Relaxed structures from a DFT study of the Al vacancy at the 1/2⟨110⟩ edge dislocation in Al (Fm-3m)

They can include metastable forms and reference structures, such as a clean host or a free molecule. Learned potentials proposed many of the starting structures, and made any amorphous part.

The defect in the perfect supercell (Al287), relaxed in PBEsol with the first 48 atoms held:
287
Lattice="22.7141 0 0 11.357 20.8642 0 0 0 9.8355" pbc="T T T"
Al 5.679 6.955 0
Al 8.518 6.955 0
Al 11.357 6.955 0
Al 14.196 6.955 0
Al 9.937 2.318 0.82
Al 18.455 9.273 0.82
Al 21.294 9.273 0.82
Al 24.134 9.273 0.82
Al 21.294 16.228 0.82
Al 8.518 4.637 1.639
Al 11.357 4.637 1.639
Al 19.875 11.591 1.639
Al 22.714 11.591 1.639
Al 9.937 0 2.459
Al 7.098 6.955 2.459
Al 9.937 6.955 2.459
Al 12.777 6.955 2.459
Al 21.294 13.91 2.459
Al 17.036 9.273 3.279
Al 19.875 9.273 3.279
Al 22.714 9.273 3.279
Al 25.553 9.273 3.279
Al 9.937 4.637 4.098
Al 21.294 11.591 4.098
Al 5.679 6.955 4.918
Al 8.518 6.955 4.918
Al 11.357 6.955 4.918
Al 14.196 6.955 4.918
Al 9.937 2.318 5.737
Al 18.455 9.273 5.737
Al 21.294 9.273 5.737
Al 24.134 9.273 5.737
Al 21.294 16.228 5.737
Al 8.518 4.637 6.557
Al 11.357 4.637 6.557
Al 19.875 11.591 6.557
Al 22.714 11.591 6.557
Al 9.937 0 7.377
Al 7.098 6.955 7.377
Al 9.937 6.955 7.377
Al 12.777 6.955 7.377
Al 21.294 13.91 7.377
Al 17.036 9.273 8.196
Al 19.875 9.273 8.196
Al 22.714 9.273 8.196
Al 25.553 9.273 8.196
Al 9.937 4.637 9.016
Al 21.294 11.591 9.016
Al 11.358 0.001 0.002
Al 14.202 -0.002 0.003
Al 17.042 -0.002 0.004
Al 17.036 6.953 0.002
Al 19.878 6.954 0.003
Al 22.716 6.954 0.003
Al 25.553 6.954 0
Al 22.713 13.911 0
Al 25.553 13.912 0.001
Al 28.392 13.912 0.001
Al 14.189 20.861 -0.001
Al 1.409 2.3 0.819
Al 4.254 2.316 0.82
Al 7.095 2.316 0.819
Al 12.779 2.316 0.822
Al 15.623 2.315 0.822
Al 18.469 2.303 0.821
Al 21.297 2.314 0.824
Al 7.099 9.274 0.819
Al 9.936 9.275 0.818
Al 12.774 9.275 0.82
Al 15.615 9.273 0.819
Al 26.973 9.274 0.819
Al 12.771 16.232 0.817
Al 15.61 16.229 0.816
Al 18.454 16.229 0.817
Al 24.134 16.23 0.822
Al 26.974 16.229 0.822
Al 29.814 16.229 0.821
Al 9.936 16.27 0.789
Al 2.836 4.631 1.639
Al 5.678 4.635 1.639
Al 14.196 4.637 1.639
Al 17.041 4.632 1.641
Al 19.878 4.632 1.642
Al 22.714 4.631 1.641
Al 8.518 11.595 1.637
Al 11.352 11.596 1.637
Al 14.193 11.593 1.637
Al 17.034 11.591 1.639
Al 25.554 11.592 1.639
Al 28.394 11.591 1.638
Al 11.333 18.548 1.602
Al 14.187 18.542 1.639
Al 17.028 18.545 1.634
Al 19.873 18.546 1.638
Al 22.715 18.545 1.64
Al 25.559 18.548 1.64
Al 28.401 18.545 1.643
Al 31.258 18.547 1.606
Al 9.936 13.926 2.443
Al 4.258 0 2.459
Al 12.778 0 2.462
Al 15.617 0 2.464
Al 21.296 -0.002 2.459
Al 4.259 6.954 2.459
Al 15.618 6.952 2.46
Al 18.459 6.954 2.461
Al 21.295 6.952 2.462
Al 24.134 6.955 2.46
Al 12.772 13.911 2.452
Al 15.612 13.911 2.455
Al 18.453 13.911 2.459
Al 24.134 13.912 2.461
Al 26.974 13.912 2.461
Al 29.811 13.911 2.458
Al 12.77 20.859 2.461
Al 18.454 20.862 2.457
Al 29.82 20.861 2.465
Al 2.835 2.316 3.276
Al 5.677 2.317 3.278
Al 8.517 2.317 3.279
Al 11.358 2.318 3.278
Al 14.198 2.317 3.279
Al 17.041 2.317 3.279
Al 19.88 2.317 3.287
Al 22.713 2.317 3.287
Al 5.679 9.273 3.276
Al 8.516 9.273 3.277
Al 11.355 9.274 3.277
Al 14.195 9.273 3.276
Al 11.354 16.229 3.267
Al 14.192 16.23 3.274
Al 17.033 16.229 3.277
Al 19.873 16.229 3.278
Al 22.714 16.227 3.279
Al 25.554 16.229 3.28
Al 28.396 16.23 3.283
Al 31.232 16.229 3.274
Al 4.258 4.636 4.099
Al 7.098 4.635 4.099
Al 12.776 4.637 4.099
Al 15.618 4.637 4.1
Al 18.46 4.635 4.101
Al 21.297 4.633 4.103
Al 24.133 4.636 4.1
Al 7.099 11.592 4.096
Al 9.934 11.595 4.093
Al 12.772 11.593 4.095
Al 15.613 11.591 4.097
Al 18.455 11.591 4.098
Al 24.134 11.593 4.098
Al 26.974 11.592 4.098
Al 12.758 18.547 4.093
Al 15.606 18.543 4.094
Al 18.451 18.546 4.096
Al 21.294 18.546 4.098
Al 24.137 18.546 4.1
Al 26.982 18.549 4.103
Al 29.831 18.546 4.103
Al 32.651 18.546 4.098
Al -0.001 -0.001 4.923
Al 5.677 -0.001 4.916
Al 8.517 0.001 4.917
Al 11.358 0 4.918
Al 14.198 -0.001 4.919
Al 19.878 -0.001 4.929
Al 17.037 6.955 4.92
Al 19.876 6.954 4.919
Al 22.716 6.955 4.92
Al 25.553 6.955 4.921
Al 8.519 13.911 4.91
Al 11.351 13.911 4.909
Al 14.19 13.911 4.918
Al 17.033 13.911 4.917
Al 19.873 13.91 4.918
Al 22.714 13.911 4.917
Al 25.554 13.911 4.918
Al 28.396 13.912 4.92
Al 14.192 20.862 4.913
Al 28.397 20.862 4.922
Al 1.421 2.317 5.738
Al 4.257 2.316 5.735
Al 7.098 2.316 5.736
Al 12.778 2.317 5.738
Al 15.619 2.317 5.741
Al 18.459 2.317 5.744
Al 7.098 9.273 5.736
Al 9.937 9.276 5.735
Al 12.773 9.274 5.735
Al 15.614 9.276 5.736
Al 26.973 9.274 5.737
Al 9.935 16.23 5.737
Al 12.769 16.231 5.731
Al 15.615 16.228 5.732
Al 18.453 16.228 5.735
Al 24.134 16.23 5.74
Al 26.973 16.229 5.738
Al 29.818 16.233 5.736
Al 21.296 2.302 5.753
Al 2.838 4.637 6.558
Al 5.678 4.636 6.558
Al 14.198 4.636 6.558
Al 17.039 4.635 6.559
Al 19.879 4.631 6.559
Al 22.713 4.632 6.559
Al 8.517 11.597 6.555
Al 11.354 11.596 6.554
Al 14.191 11.596 6.555
Al 17.036 11.591 6.557
Al 25.553 11.593 6.557
Al 28.396 11.597 6.557
Al 11.331 18.545 6.59
Al 14.188 18.547 6.553
Al 17.029 18.545 6.556
Al 19.873 18.547 6.556
Al 22.715 18.547 6.558
Al 25.56 18.547 6.562
Al 31.255 18.544 6.595
Al 28.401 18.55 6.557
Al 1.417 -0.001 7.375
Al 4.258 0 7.375
Al 7.097 -0.002 7.375
Al 12.777 -0.001 7.38
Al 15.621 -0.001 7.38
Al 4.259 6.954 7.378
Al 15.617 6.955 7.377
Al 18.458 6.953 7.376
Al 21.296 6.953 7.378
Al 24.133 6.954 7.377
Al 9.935 13.914 7.372
Al 12.763 13.925 7.376
Al 15.608 13.913 7.374
Al 18.453 13.912 7.375
Al 24.137 13.912 7.377
Al 26.977 13.912 7.377
Al 29.823 13.928 7.378
Al 32.652 20.822 7.407
Al 29.817 20.86 7.379
Al 2.839 2.316 8.195
Al 5.678 2.316 8.195
Al 8.518 2.317 8.197
Al 11.357 2.318 8.198
Al 14.198 2.319 8.2
Al 17.038 2.318 8.199
Al 19.877 2.314 8.199
Al 22.714 2.313 8.198
Al 5.679 9.274 8.197
Al 8.516 9.274 8.194
Al 11.354 9.274 8.194
Al 14.196 9.275 8.194
Al 14.19 16.23 8.193
Al 17.03 16.23 8.194
Al 19.873 16.227 8.194
Al 22.716 16.229 8.199
Al 25.557 16.232 8.201
Al 28.399 16.232 8.197
Al 11.329 16.266 8.206
Al 31.256 16.269 8.205
Al 4.26 4.634 9.017
Al 7.097 4.635 9.017
Al 12.777 4.636 9.017
Al 15.617 4.636 9.018
Al 18.459 4.631 9.02
Al 21.297 4.638 9.017
Al 24.131 4.631 9.017
Al 7.1 11.597 9.015
Al 9.934 11.59 9.014
Al 12.772 11.597 9.012
Al 15.615 11.592 9.014
Al 18.454 11.592 9.015
Al 24.134 11.593 9.015
Al 26.972 11.594 9.015
Al 12.722 18.547 9.017
Al 15.591 18.546 9.013
Al 18.447 18.545 9.012
Al 21.294 18.546 9.016
Al 24.141 18.547 9.019
Al 26.997 18.546 9.018
Al 29.866 18.545 9.015
Al 8.515 -0.001 9.833
Al 8.518 13.915 9.834
Al 11.354 13.914 9.833
Al 14.193 13.91 9.833
Al 17.033 13.909 9.831
Al 19.874 13.91 9.833
Al 31.259 20.826 9.826
Al 34.046 20.824 9.827
Al 17.032 20.86 9.831
